Relaxed structures: HfS2 on MoSeS

In the stack, the two sheets are strained by up to about 3% to share a cell.

The stack (Hf3Mo4S10Se4), relaxed in r2SCAN+rVV10:
21
Lattice="6.3832 0 0 -3.1916 5.528 0 0 0 23.4227" pbc="T T F"
Se 0 1.843 6.984
Se 3.192 1.843 6.984
Se -1.595 4.607 6.983
Se 1.596 4.606 6.983
Mo 0 0 8.693
Mo 3.194 0.001 8.693
Mo -1.596 2.765 8.693
Mo 1.596 2.762 8.694
S -0.003 1.843 10.234
S 3.193 1.843 10.236
S -1.594 4.611 10.227
S 1.597 4.602 10.23
S 4.564 0.172 13.572
S 1.373 2.013 13.57
S -1.82 3.851 13.575
Hf 0.31 0.17 14.983
Hf 3.502 2.013 14.985
Hf 0.31 3.855 14.984
S 2.437 0.17 16.399
S -0.753 2.012 16.4
S 2.437 3.856 16.4
